Relaxed point defects in CeO2 (Fm-3m)

Each is one defect in a periodic cell, named by the atoms that it adds and removes. Nearby atoms may have rearranged, and its site needn't be the most stable one. Unless it was free, the lattice is the bulk crystal's, which may come from another functional.

One interstitial N atom (Ce20NO40, charge +2, atomic moments summing to 0.8 μB), loosely relaxed in HSE06:
61
Lattice="-2.7188 5.4376 8.1563 8.1563 5.4376 2.7188 -8.1563 5.4376 -2.7188" pbc="T T T"
O -4.073 4.09 -1.339
O -4.243 6.81 -1.346
Ce -2.76 2.777 -0.076
Ce -0.004 5.419 0.035
Ce -2.766 8.116 0.007
Ce -5.42 5.395 0.062
N 0.012 2.019 0.701
O -1.076 1.452 1.269
O 1.106 1.461 1.267
O -4.109 4.073 1.316
O 1.352 6.832 1.347
O -6.785 6.872 1.335
O -1.386 9.543 1.308
O 1.366 9.55 1.317
O -1.396 4.15 1.435
O 1.42 4.158 1.448
O -4.072 6.769 1.363
O -1.354 6.836 1.351
O -4.09 9.49 1.375
Ce -2.709 5.466 2.718
Ce 2.764 5.475 2.704
Ce -5.421 8.154 2.749
Ce 0.009 8.17 2.705
Ce -2.763 10.783 2.773
Ce 0.013 2.958 2.986
O -9.514 9.405 4.045
O -1.373 12.278 4.036
O -1.351 4.15 4.147
O -4.062 6.792 4.067
O -1.317 6.846 4.069
O 4.26 6.79 4.067
O 1.447 6.855 4.07
O -6.789 9.544 4.126
O -4.064 9.49 4.09
O -1.369 9.541 4.074
O 1.355 9.564 4.06
O -4.081 12.176 4.068
O 1.377 4.169 4.168
Ce 2.76 8.166 5.424
Ce -5.459 10.864 5.446
Ce -0.011 10.891 5.419
Ce -2.754 13.493 5.396
Ce 0.044 5.526 5.484
Ce -2.701 8.111 5.469
O -4.108 6.682 6.736
O -1.304 6.715 6.756
O 1.397 6.859 6.809
O -4.084 9.46 6.81
O -1.333 9.479 6.809
O 1.367 9.546 6.768
O 4.089 9.48 6.753
O -4.157 12.163 6.802
O -1.395 12.166 6.774
O 1.354 12.249 6.776
Ce -2.725 16.024 7.947
Ce 0.076 8.253 8.098
Ce 2.729 10.881 8.12
Ce 0.004 13.567 8.146
O 4.081 9.391 9.449
O 1.396 9.537 9.489
O 1.346 12.27 9.502

One interstitial N atom (Ce20NO40, charge +1), loosely relaxed in HSE06:
61
Lattice="-2.7188 5.4376 8.1563 8.1563 5.4376 2.7188 -8.1563 5.4376 -2.7188" pbc="T T T"
O -7.01 6.828 -1.38
O -4.218 6.811 -1.365
O -4.063 4.091 -1.342
Ce -2.743 2.772 -0.065
Ce -5.438 5.407 0.045
Ce -0.003 5.419 0.026
Ce -2.748 8.13 0
N 0.007 1.985 0.729
O -4.118 4.078 1.317
O -4.076 6.778 1.349
O -1.353 6.823 1.343
O -1.383 9.508 1.33
O 1.379 9.513 1.337
O -1.42 4.151 1.398
O 1.433 4.159 1.413
O -6.78 6.841 1.374
O 1.349 6.821 1.351
O 4.063 6.829 1.354
O -4.083 9.501 1.372
Ce -2.713 5.463 2.711
Ce 2.758 5.469 2.705
Ce -5.423 8.157 2.742
Ce 0.007 8.163 2.7
Ce -2.734 10.808 2.76
Ce 0.007 2.896 2.881
O -9.5 9.441 4.046
O -1.362 4.138 4.121
O 1.382 4.146 4.141
O -4.063 6.796 4.059
O -1.329 6.832 4.057
O 1.436 6.837 4.071
O 4.235 6.799 4.07
O 7.03 6.823 4.058
O -6.784 9.54 4.108
O -4.058 9.508 4.083
O -1.367 9.533 4.076
O 1.354 9.552 4.066
O -4.077 12.193 4.066
O -1.372 12.257 4.081
Ce 2.752 8.161 5.422
Ce -5.454 10.874 5.439
Ce -0.008 10.893 5.427
Ce -2.739 13.536 5.408
Ce 0.033 5.497 5.46
Ce -2.703 8.125 5.459
O -4.126 6.73 6.722
O -1.292 6.749 6.738
O 1.401 6.846 6.805
O -4.079 9.482 6.799
O -1.344 9.495 6.803
O 1.359 9.532 6.777
O 4.08 9.491 6.758
O -4.14 12.189 6.794
O -1.389 12.195 6.795
O 1.353 12.246 6.79
Ce -2.717 16.136 8.002
Ce 0.049 8.233 8.103
Ce 2.725 10.881 8.126
Ce 0.001 13.576 8.151
O 4.083 9.434 9.46
O 1.397 9.531 9.494

One interstitial N atom (Ce20NO40, atomic moments summing to 1 μB), loosely relaxed in HSE06:
61
Lattice="-2.7188 5.4376 8.1563 8.1563 5.4376 2.7188 -8.1563 5.4376 -2.7188" pbc="T T T"
O -6.997 6.826 -1.381
O -4.214 6.813 -1.363
O -4.055 4.089 -1.347
Ce -2.754 2.774 -0.065
Ce -0.004 5.423 0.035
Ce -2.741 8.133 -0.002
Ce -5.425 5.408 0.053
N 0.014 1.983 0.734
O -4.104 4.096 1.319
O -1.327 9.45 1.275
O -4.125 9.46 1.306
O 1.398 9.529 1.338
O -1.415 4.134 1.407
O 1.436 4.158 1.424
O -6.757 6.841 1.357
O -4.058 6.775 1.35
O -1.349 6.796 1.355
O 1.354 6.827 1.367
Ce -2.707 5.461 2.713
Ce 2.753 5.47 2.705
Ce -5.42 8.17 2.734
Ce 0.008 8.163 2.706
Ce -2.717 10.829 2.743
Ce 0.01 2.885 2.885
O 4.158 6.857 4.008
O -1.363 4.142 4.118
O 1.359 4.149 4.14
O -4.067 6.792 4.056
O -1.339 6.825 4.057
O 1.405 6.841 4.081
O 7.04 6.813 4.067
O -9.513 9.45 4.054
O -6.806 9.55 4.109
O -4.109 9.465 4.13
O -1.304 9.492 4.139
O 1.379 9.555 4.061
O -4.117 12.253 4.111
O -1.32 12.312 4.142
Ce 2.751 8.168 5.422
Ce -5.446 10.877 5.431
Ce -0.005 10.898 5.429
Ce -2.74 13.543 5.417
Ce 0.024 5.496 5.455
Ce -2.705 8.134 5.454
O -4.134 6.737 6.728
O -1.295 6.753 6.736
O 4.078 9.512 6.748
O 1.379 6.847 6.801
O -4.072 9.491 6.82
O -1.343 9.498 6.832
O 1.355 9.537 6.767
O -4.136 12.192 6.814
O -1.389 12.191 6.823
O 1.352 12.254 6.781
Ce -2.719 16.141 8.009
Ce 0.054 8.236 8.105
Ce 2.729 10.888 8.119
Ce -0.007 13.583 8.147
O 4.082 9.451 9.44
O 1.399 9.538 9.466
O 1.339 12.265 9.479

One interstitial N atom (Ce20NO40, charge -1), loosely relaxed in HSE06:
61
Lattice="-2.7188 5.4376 8.1563 8.1563 5.4376 2.7188 -8.1563 5.4376 -2.7188" pbc="T T T"
O -4.095 4.022 -1.358
N -6.787 6.819 -1.347
O -5.989 7.608 -0.55
Ce -2.735 2.69 -0.012
Ce -5.432 5.388 0.007
Ce -2.739 8.127 -0.031
O 1.278 4.252 1.275
O -1.381 6.783 1.34
O 1.35 6.858 1.346
O -4.105 9.48 1.33
O -1.383 9.498 1.334
O 1.329 9.52 1.335
O -4.098 4.047 1.356
O -1.407 4.053 1.356
O -4.078 6.76 1.365
O 4.066 6.761 1.378
O -6.883 6.709 1.529
Ce -0.054 2.727 2.726
Ce -2.737 5.424 2.706
Ce 2.688 5.414 2.694
Ce -5.47 8.122 2.703
Ce -0.014 8.147 2.695
Ce -2.742 10.85 2.692
O 1.34 6.764 4.047
O 6.762 6.765 4.049
O -4.085 9.483 4.048
O -1.38 9.503 4.043
O -1.378 4.076 4.074
O 1.33 4.071 4.086
O -4.087 6.773 4.065
O -1.376 6.787 4.056
O 4.054 6.767 4.074
O -9.529 9.503 4.068
O -6.811 9.497 4.064
O 1.352 9.461 4.054
O -4.105 12.212 4.058
O -1.411 12.231 4.051
Ce -0.012 5.426 5.424
Ce -2.729 8.137 5.415
Ce 2.703 8.125 5.417
Ce -5.432 10.846 5.415
Ce -0.02 10.855 5.436
Ce -2.73 13.578 5.425
O 1.335 6.788 6.745
O -6.629 12.139 6.711
O -4.09 6.781 6.781
O -1.384 6.769 6.763
O -4.089 9.491 6.777
O -1.368 9.484 6.75
O 1.359 9.501 6.779
O 4.068 9.494 6.787
O -4.022 12.235 6.775
O -1.342 12.227 6.779
O 1.367 12.226 6.862
Ce 0.012 8.161 8.106
Ce -2.73 10.882 8.135
Ce 2.711 10.859 8.154
Ce -0.009 13.58 8.153
O 1.368 9.507 9.489
O 4.072 9.499 9.503
Ce 5.425 10.856 10.858

One interstitial N atom (Ce20NO40, charge -3), relaxed in HSE06:
61
Lattice="-2.7188 5.4376 8.1563 8.1563 5.4376 2.7188 -8.1563 5.4376 -2.7188" pbc="T T T"
O -4.063 4.071 -1.352
O -6.801 6.8 -1.381
Ce -0.017 0.041 0.037
Ce -2.718 2.718 -0.002
Ce -5.42 5.395 -0.042
Ce -0.016 5.395 0.037
Ce -2.719 8.156 -0.003
O -1.375 4.072 1.347
O 1.355 4.074 1.337
O -6.705 6.695 1.255
O -4.069 6.802 1.342
O -4.067 9.51 1.341
O -4.086 4.072 1.355
O -1.362 6.801 1.363
O 1.363 6.8 1.374
O 4.093 6.803 1.366
O -1.361 9.509 1.364
O 1.365 9.511 1.375
Ce -2.76 5.478 2.699
Ce 2.737 5.478 2.675
N -8.15 8.16 2.71
Ce -5.584 8.155 2.713
Ce 0.022 8.155 2.746
Ce -2.759 10.833 2.699
Ce -0.003 2.718 2.862
O -1.463 4.177 3.984
O 1.453 4.179 3.973
O -1.461 12.134 3.986
O -4.06 6.799 4.072
O -1.349 6.812 4.075
O 1.36 6.812 4.085
O 4.071 6.802 4.074
O 6.782 6.802 4.066
O -4.06 9.511 4.072
O -1.348 9.5 4.075
O 1.359 9.499 4.086
O -4.097 12.238 4.08
O -9.607 9.612 4.177
O -6.696 9.615 4.169
Ce -0.001 5.308 5.434
Ce -2.689 8.155 5.413
Ce 0 11 5.435
Ce -2.578 13.593 5.438
Ce 2.688 8.156 5.456
Ce -5.397 10.916 5.452
O -4.07 6.802 6.797
O -1.359 6.81 6.783
O 1.348 6.811 6.794
O -4.07 9.51 6.797
O -1.36 9.499 6.783
O 1.347 9.5 6.793
O 4.058 9.51 6.8
O -6.794 12.24 6.786
O -4.085 12.241 6.809
O -1.449 12.134 6.892
O 1.459 12.134 6.886
Ce 0.002 13.592 8.011
Ce -0.022 8.156 8.123
Ce 2.759 10.833 8.171
O 1.362 9.51 9.505
O 4.07 9.509 9.527

One interstitial N atom (Ce20NO40, charge -2, atomic moments summing to 0.7 μB), relaxed in HSE06:
61
Lattice="-2.7188 5.4376 8.1563 8.1563 5.4376 2.7188 -8.1563 5.4376 -2.7188" pbc="T T T"
O -6.805 6.806 -1.381
O -4.064 4.071 -1.346
Ce -0.017 0.035 0.027
Ce -2.718 2.718 -0.002
Ce -5.42 5.4 -0.032
Ce 0 5.419 0.017
Ce -2.719 8.156 -0.002
O -1.359 4.068 1.337
O -6.708 6.66 1.262
O 1.364 6.795 1.349
O -4.097 9.505 1.343
O -4.081 4.068 1.359
O 1.355 4.079 1.362
O -4.063 6.804 1.351
O -1.354 6.798 1.358
O 4.077 6.806 1.375
O -1.371 9.507 1.363
O 1.369 9.505 1.375
Ce -2.746 5.465 2.697
Ce 2.72 5.454 2.695
Ce -5.535 8.132 2.73
Ce 0.015 8.145 2.731
N -8.146 8.165 2.705
Ce -2.755 10.841 2.701
Ce -0.02 2.697 2.816
O 1.381 4.105 4.043
O -1.473 4.174 3.988
O -1.454 12.137 3.977
O -4.054 6.802 4.071
O -1.343 6.814 4.084
O 1.356 6.773 4.074
O 4.067 6.791 4.078
O 6.783 6.801 4.062
O -4.056 9.506 4.066
O -1.337 9.499 4.082
O 1.359 9.467 4.087
O -4.1 12.243 4.085
O -9.604 9.644 4.168
O -6.701 9.613 4.18
Ce -2.699 8.164 5.417
Ce 0.018 10.929 5.417
Ce -2.626 13.616 5.421
Ce -0.018 5.378 5.453
Ce 2.698 8.146 5.452
Ce -5.401 10.908 5.45
O -4.075 6.805 6.794
O -1.359 6.841 6.783
O 1.336 6.813 6.787
O -4.065 9.52 6.792
O -1.356 9.538 6.794
O 1.341 9.498 6.784
O 4.05 9.507 6.802
O -6.784 12.241 6.787
O -4.056 12.244 6.807
O -1.376 12.21 6.822
O 1.466 12.138 6.88
Ce -0.016 8.165 8.139
Ce 0.02 13.614 8.058
Ce 2.744 10.846 8.172
O 1.354 9.513 9.51
O 4.064 9.508 9.519

One interstitial P atom (Ce20O40P, charge -3), loosely relaxed in r2SCAN:
61
Lattice="-2.7188 5.4376 8.1563 8.1563 5.4376 2.7188 -8.1563 5.4376 -2.7188" pbc="T T T"
O -6.797 6.8 -1.407
O -4.091 6.804 -1.356
O -4.073 4.071 -1.324
Ce -2.723 2.72 0.002
Ce -5.431 5.428 -0.001
Ce -2.717 8.157 -0.004
O -1.362 4.07 1.316
O 1.361 4.074 1.312
O -6.699 6.706 1.262
O -4.078 4.069 1.368
O 4.065 4.069 1.361
O -4.034 6.803 1.351
O -1.348 6.806 1.354
O 1.358 6.798 1.398
O 4.083 6.804 1.395
O -4.034 9.506 1.352
O -1.347 9.505 1.355
O 1.36 9.511 1.4
Ce 0.008 2.718 2.67
Ce -2.719 5.443 2.706
Ce 2.728 5.445 2.72
Ce 8.148 5.439 2.716
P -8.156 8.163 2.719
Ce -5.388 8.155 2.719
Ce 0.007 8.158 2.719
Ce -2.718 10.869 2.708
O -1.451 4.175 3.979
O 1.457 4.169 3.981
O 6.794 6.803 4.035
O -1.446 12.149 3.984
O -4.037 6.799 4.078
O -1.343 6.832 4.069
O 1.363 6.83 4.092
O 4.081 6.805 4.086
O -4.039 9.512 4.078
O -1.345 9.488 4.069
O 1.363 9.482 4.096
O -4.114 12.237 4.074
O -9.614 9.606 4.169
O -6.708 9.597 4.168
Ce 0.002 5.484 5.434
Ce -2.716 8.157 5.429
Ce 2.717 8.152 5.439
Ce 0.002 10.834 5.435
Ce -5.44 10.883 5.439
Ce -2.767 13.594 5.431
O -4.083 6.806 6.786
O -1.365 6.828 6.776
O 1.345 6.825 6.799
O -4.082 9.504 6.783
O -1.363 9.481 6.777
O 1.343 9.478 6.797
O 4.037 9.511 6.793
O -4.12 12.241 6.798
O -1.456 12.139 6.886
O 1.451 12.136 6.89
Ce 0 8.154 8.149
Ce -2.729 10.868 8.151
Ce 2.717 10.862 8.161
Ce -0.01 13.593 8.202
O 4.036 9.509 9.515

One interstitial P atom (Ce20O40P, charge -1), loosely relaxed in r2SCAN:
61
Lattice="-2.7188 5.4376 8.1563 8.1563 5.4376 2.7188 -8.1563 5.4376 -2.7188" pbc="T T T"
O -6.794 6.789 -1.404
Ce -2.718 2.703 0.003
Ce -5.438 5.415 -0.027
Ce -0.011 5.42 -0.001
Ce -2.686 8.154 -0.039
O -4.084 4.041 1.329
O -1.358 4.055 1.321
O 1.364 4.053 1.336
O -6.697 6.714 1.262
O -4.003 6.752 1.303
O -1.342 6.81 1.332
O 4.075 4.053 1.358
O 1.325 6.755 1.439
O 4.06 6.771 1.425
O -4.008 9.483 1.352
O -1.353 9.53 1.359
O 1.336 9.491 1.406
Ce -5.244 8.06 2.64
Ce 0.028 2.717 2.69
Ce -2.704 5.409 2.681
Ce 2.728 5.403 2.75
Ce -0.029 8.196 2.723
Ce -2.707 10.906 2.727
P -7.875 8.432 2.982
O -6.942 9.358 3.929
O 1.426 4.129 4.009
O -1.427 4.178 3.983
O -1.388 6.896 4.04
O -4.033 6.774 4.059
O 4.084 6.779 4.112
O 6.791 6.802 4.076
O 1.342 6.852 4.089
O -4.124 9.522 4.072
O 1.341 9.507 4.104
O -9.6 9.593 4.14
O -1.39 9.561 4.078
O -4.075 12.232 4.09
O -1.351 12.257 4.075
Ce -0.088 5.632 5.361
Ce -2.754 8.2 5.445
Ce 2.722 8.153 5.437
Ce -5.431 10.896 5.448
Ce -2.72 13.617 5.444
Ce 0.016 10.862 5.456
O -6.796 9.496 6.744
O 1.355 6.743 6.799
O -4.102 6.818 6.79
O -1.391 6.864 6.76
O -4.1 9.525 6.781
O -1.364 9.508 6.781
O 1.349 9.457 6.798
O 4.057 9.495 6.78
O -6.794 12.224 6.773
O -4.112 12.237 6.768
O 1.416 12.13 6.869
O -1.451 12.162 6.886
Ce -2.73 5.454 8.146
Ce -0.004 8.16 8.161
Ce 2.715 10.852 8.154
Ce -0.089 13.498 8.344
O 4.06 9.513 9.506

One interstitial P atom (Ce20O40P, charge +1), loosely relaxed in r2SCAN:
61
Lattice="-2.7188 5.4376 8.1563 8.1563 5.4376 2.7188 -8.1563 5.4376 -2.7188" pbc="T T T"
O -6.824 6.771 -1.405
Ce -2.753 2.695 -0.035
Ce -5.443 5.405 -0.022
Ce -0.005 5.447 -0.001
Ce -2.682 8.133 -0.031
O -4.082 4.021 1.309
O -1.352 4.01 1.29
O -6.71 6.706 1.267
O -3.971 6.704 1.322
O -1.314 6.775 1.339
O 1.353 4.053 1.448
O 4.066 4.076 1.378
O 1.356 6.761 1.404
O 4.023 6.776 1.415
O -4.083 9.46 1.352
O -1.377 9.497 1.363
O 1.34 9.468 1.388
Ce -0.059 2.622 2.561
Ce -2.67 5.361 2.683
Ce -5.14 7.95 2.716
Ce -0.027 8.189 2.73
P -7.65 8.685 2.715
Ce -2.736 10.868 2.727
Ce 2.736 5.427 2.752
O -6.896 9.415 3.928
O -1.404 4.151 3.981
O 6.761 6.759 4.038
O -1.366 12.247 4.018
O -3.989 6.718 4.097
O 4.059 6.749 4.095
O 1.339 6.782 4.084
O -1.405 6.924 4.054
O -4.111 9.496 4.086
O 1.348 9.489 4.096
O -9.599 9.614 4.143
O -1.378 9.578 4.104
O -4.087 12.213 4.088
O 1.269 3.972 4.223
Ce -0.177 5.763 5.446
Ce 2.72 8.153 5.431
Ce -5.426 10.922 5.45
Ce 0.038 10.897 5.438
Ce -2.69 13.621 5.417
Ce -2.754 8.247 5.474
O -6.821 9.491 6.698
O -4.126 6.822 6.782
O 1.332 6.792 6.824
O -1.437 6.934 6.813
O 1.351 9.481 6.802
O 4.071 9.47 6.773
O -4.109 9.554 6.785
O -1.361 9.582 6.838
O -6.793 12.236 6.791
O -4.072 12.244 6.772
O -1.37 12.259 6.843
O 1.432 12.145 6.883
Ce 0.004 8.201 8.192
Ce 2.715 10.846 8.156
Ce -0.08 13.505 8.298
O 4.056 9.503 9.496
Ce 5.402 10.855 10.848

One interstitial P atom (Ce20O40P, charge +3), loosely relaxed in r2SCAN:
61
Lattice="-2.7188 5.4376 8.1563 8.1563 5.4376 2.7188 -8.1563 5.4376 -2.7188" pbc="T T T"
O -6.802 7.01 -1.372
O -4.096 4.092 -1.339
O -4.101 6.814 -1.336
Ce -2.76 2.767 -0.064
Ce -5.433 5.405 0.045
Ce 0.038 5.373 0.04
Ce -2.758 8.028 0.051
P 0.284 2.085 0.258
O -0.963 1.347 0.988
O -4.101 4.063 1.333
O -4.092 6.739 1.358
O -6.802 6.823 1.352
O 1.355 6.818 1.363
O 4.061 6.824 1.367
O -1.413 9.392 1.397
O -4.089 9.472 1.384
O 1.358 9.483 1.398
O -1.385 4.04 1.469
O 1.474 4.198 1.473
O -1.347 6.726 1.45
Ce -2.699 5.402 2.746
Ce 2.78 5.469 2.741
Ce -5.423 8.136 2.741
Ce -2.758 10.787 2.749
Ce 0.025 8.076 2.806
Ce 0.028 2.881 2.958
O -1.383 12.242 3.946
O -4.024 6.809 4.028
O 1.448 6.791 4.111
O 4.269 6.786 4.092
O -9.477 9.391 4.062
O -6.782 9.535 4.122
O -4.079 9.505 4.083
O -1.384 9.51 4.074
O 1.36 9.505 4.095
O -4.116 12.182 4.085
O -1.318 4.102 4.175
O 1.372 4.124 4.183
O -1.292 6.801 4.277
Ce -2.764 8.195 5.4
Ce 2.775 8.161 5.43
Ce 0.011 10.861 5.426
Ce -2.733 13.466 5.39
Ce 0.065 5.427 5.505
Ce -5.453 10.872 5.473
O -4.174 6.807 6.665
O 1.278 6.852 6.819
O -4.099 9.534 6.779
O -1.227 9.49 6.767
O 4.147 9.473 6.773
O 1.476 9.568 6.792
O -4.077 12.164 6.849
O -1.356 12.16 6.756
O 1.386 12.245 6.797
O -1.689 6.77 7.182
Ce 2.785 10.92 8.131
Ce -2.778 15.719 8.106
Ce 0.258 8.349 8.186
Ce 0.041 13.52 8.159
O 4.062 9.343 9.459
O 1.456 9.557 9.542

One interstitial P atom (Ce20O40P, charge +5), loosely relaxed in r2SCAN:
61
Lattice="-2.7188 5.4376 8.1563 8.1563 5.4376 2.7188 -8.1563 5.4376 -2.7188" pbc="T T T"
O -6.766 6.733 -1.391
Ce -0.058 0.067 0.023
Ce -5.441 5.436 -0.043
Ce -2.72 8.163 -0.025
Ce -2.658 2.676 0.089
Ce -0.061 5.314 0.114
O 1.345 3.972 1.336
O -4.079 4.093 1.275
O 1.354 6.684 1.286
O -4.104 6.783 1.308
O -1.393 6.812 1.307
O -1.327 9.55 1.308
O -6.818 6.812 1.388
O 1.402 9.441 1.36
O -4.005 9.454 1.387
O 4.156 6.714 1.514
O -1.353 4.068 1.582
Ce -2.789 5.522 2.616
Ce -0.042 8.216 2.621
Ce 0.093 2.617 2.673
Ce -5.375 8.087 2.665
Ce -2.727 10.849 2.722
Ce 2.759 5.321 2.771
P -8.7 8.782 3.3
O -7.288 9.171 3.736
O 1.494 4.131 4.01
O -1.366 6.735 3.982
O -4.041 6.81 4.022
O 1.401 6.938 3.967
O 1.347 9.566 4.016
O -1.475 12.112 4.005
O 4.111 6.793 4.134
O 6.839 6.804 4.063
O -1.399 9.422 4.06
O -4.272 9.499 4.143
O -9.589 9.715 4.101
O -4.211 12.196 4.056
O -0.925 3.696 4.58
Ce 0.08 5.916 5.315
Ce 2.749 8.212 5.331
Ce -3.1 13.47 5.308
Ce -2.782 8.199 5.437
Ce 0.041 10.79 5.371
Ce -5.427 10.861 5.518
O -0.963 12.809 6.429
O -1.328 7.009 6.725
O 1.394 9.432 6.726
O -6.743 9.473 6.741
O 4.173 9.516 6.694
O 1.378 6.713 6.782
O -4.045 6.775 6.786
O -1.36 9.783 6.8
O -3.999 12.141 6.775
O -6.747 12.208 6.768
O -4.073 9.467 6.918
O 1.449 12.126 6.933
Ce 2.738 10.858 8.133
Ce 0.034 8.197 8.151
Ce 0.127 13.41 8.576
O 4.03 9.451 9.45
O 1.343 9.479 9.501

One interstitial P atom (Ce20O40P, atomic moments summing to 0.9 μB), loosely relaxed in r2SCAN:
61
Lattice="-2.7188 5.4376 8.1563 8.1563 5.4376 2.7188 -8.1563 5.4376 -2.7188" pbc="T T T"
O -6.818 6.764 -1.412
O -4.079 6.803 -1.356
Ce -2.75 2.697 -0.032
Ce -5.446 5.402 -0.026
Ce -2.685 8.139 -0.029
O -4.088 4.028 1.318
O -1.357 4.024 1.296
O -6.705 6.701 1.265
O -3.975 6.706 1.321
O -1.323 6.777 1.342
O 1.35 4.048 1.432
O 4.072 4.071 1.373
O 1.342 6.76 1.407
O 4.032 6.773 1.413
O -4.076 9.459 1.356
O -1.38 9.498 1.362
O 1.332 9.477 1.395
Ce -0.059 2.621 2.559
Ce -2.679 5.364 2.682
Ce 2.731 5.424 2.749
Ce -5.147 7.954 2.715
Ce -0.025 8.193 2.721
P -7.647 8.68 2.717
Ce -2.732 10.868 2.729
O -6.888 9.422 3.929
O -1.413 4.155 3.982
O 6.758 6.757 4.036
O -1.366 12.246 4.026
O -3.993 6.718 4.094
O 1.332 6.791 4.087
O 4.061 6.755 4.102
O -1.4 6.917 4.052
O -4.099 9.49 4.078
O 1.347 9.486 4.097
O -9.61 9.62 4.143
O -1.372 9.574 4.097
O -4.078 12.218 4.082
O 1.271 3.978 4.217
Ce -0.173 5.748 5.445
Ce 2.721 8.153 5.44
Ce -5.425 10.918 5.447
Ce 0.033 10.901 5.439
Ce -2.69 13.618 5.42
Ce -2.752 8.245 5.469
O -6.82 9.496 6.714
O -4.12 6.81 6.778
O 1.322 6.798 6.818
O -1.435 6.925 6.812
O -4.098 9.547 6.789
O 1.352 9.486 6.8
O 4.073 9.473 6.777
O -1.358 9.575 6.831
O -4.071 12.249 6.78
O -1.373 12.255 6.835
O 1.437 12.14 6.882
Ce 0.007 8.198 8.19
Ce 2.718 10.842 8.16
Ce -2.72 10.886 8.151
Ce -0.082 13.51 8.3
O 4.06 9.502 9.499
Ce 5.397 10.856 10.859

One interstitial P atom (Ce20O40P, charge +2, atomic moments summing to 0.9 μB), loosely relaxed in r2SCAN:
61
Lattice="-2.7188 5.4376 8.1563 8.1563 5.4376 2.7188 -8.1563 5.4376 -2.7188" pbc="T T T"
O -6.82 6.759 -1.395
O -4.076 6.802 -1.355
Ce -2.753 2.698 -0.039
Ce -5.444 5.405 -0.019
Ce 0.001 5.446 0.002
Ce -2.68 8.138 -0.032
O -4.085 4.021 1.309
O -1.352 4.007 1.31
O -6.712 6.74 1.301
O -3.963 6.697 1.328
O -1.311 6.77 1.341
O 4.075 4.084 1.375
O 1.359 6.758 1.411
O 4.023 6.772 1.401
O -4.097 9.457 1.354
O -1.382 9.497 1.357
O 1.335 9.471 1.374
O 1.362 4.049 1.457
Ce -0.058 2.604 2.556
Ce -2.66 5.352 2.688
Ce 2.74 5.431 2.744
Ce -5.111 7.945 2.716
Ce -0.029 8.196 2.717
P -7.695 8.671 2.708
Ce -2.73 10.873 2.725
O -6.934 9.39 3.896
O -1.362 4.144 4.024
O 6.763 6.755 4.023
O -1.378 12.239 4.007
O -3.985 6.711 4.097
O 1.344 6.784 4.082
O 4.06 6.752 4.087
O -1.406 6.928 4.051
O -4.126 9.491 4.092
O 1.345 9.502 4.089
O -9.56 9.604 4.103
O -1.383 9.577 4.108
O -4.093 12.212 4.088
O 1.239 3.945 4.246
Ce 2.725 8.158 5.432
Ce 0.026 10.891 5.441
Ce -2.703 13.605 5.418
Ce -0.168 5.81 5.45
Ce -2.758 8.249 5.484
Ce -5.427 10.927 5.46
O -6.824 9.498 6.692
O -4.131 6.817 6.776
O 1.332 6.794 6.833
O -1.441 6.936 6.827
O 1.357 9.496 6.799
O 4.087 9.467 6.767
O -4.108 9.557 6.793
O -1.354 9.577 6.841
O -4.081 12.242 6.77
O 1.429 12.185 6.845
O -1.382 12.25 6.85
Ce 2.716 10.849 8.149
Ce 0.011 8.203 8.201
Ce -0.085 13.506 8.297
O 4.073 9.503 9.491
Ce 5.404 10.851 10.844

One interstitial P atom (Ce20O40P, charge +4, atomic moments summing to 0.9 μB), loosely relaxed in r2SCAN:
61
Lattice="-2.7188 5.4376 8.1563 8.1563 5.4376 2.7188 -8.1563 5.4376 -2.7188" pbc="T T T"
O -6.769 6.739 -1.384
Ce -0.059 0.064 0.015
Ce -5.44 5.436 -0.047
Ce -2.72 8.162 -0.03
Ce -2.664 2.673 0.086
Ce -0.063 5.316 0.114
O 1.343 3.972 1.34
O -4.077 4.094 1.28
O 1.351 6.684 1.285
O -4.101 6.78 1.314
O -1.395 6.807 1.309
O -1.335 9.543 1.315
O -6.812 6.816 1.389
O 1.399 9.438 1.36
O -4.009 9.452 1.38
O 4.151 6.712 1.509
O -1.352 4.068 1.583
Ce -2.787 5.516 2.621
Ce -0.046 8.214 2.619
Ce 0.091 2.615 2.674
Ce -5.371 8.089 2.671
Ce -2.726 10.848 2.722
Ce 2.759 5.324 2.77
P -8.695 8.78 3.299
O -7.286 9.175 3.739
O 1.492 4.139 4.015
O -1.364 6.728 3.983
O -4.038 6.806 4.021
O 1.4 6.937 3.966
O 1.347 9.566 4.018
O -1.456 12.104 4.004
O -4.197 12.193 4.043
O 4.108 6.785 4.126
O 6.831 6.809 4.065
O -1.393 9.417 4.064
O -4.253 9.488 4.13
O -9.583 9.711 4.099
O -0.923 3.696 4.581
Ce 0.083 5.919 5.315
Ce 2.753 8.21 5.332
Ce -3.097 13.471 5.31
Ce -2.781 8.195 5.437
Ce 0.043 10.791 5.371
Ce -5.432 10.861 5.514
O -0.959 12.81 6.43
O -1.326 7.007 6.723
O 1.392 9.438 6.726
O 4.168 9.52 6.696
O 1.376 6.727 6.778
O -4.054 6.781 6.777
O -6.753 9.471 6.754
O -1.363 9.789 6.801
O -3.996 12.142 6.782
O -6.765 12.222 6.777
O -4.067 9.459 6.921
O 1.449 12.13 6.927
Ce 2.737 10.862 8.131
Ce 0.032 8.198 8.151
Ce 0.125 13.413 8.584
O 4.025 9.453 9.449
O 1.339 9.486 9.497
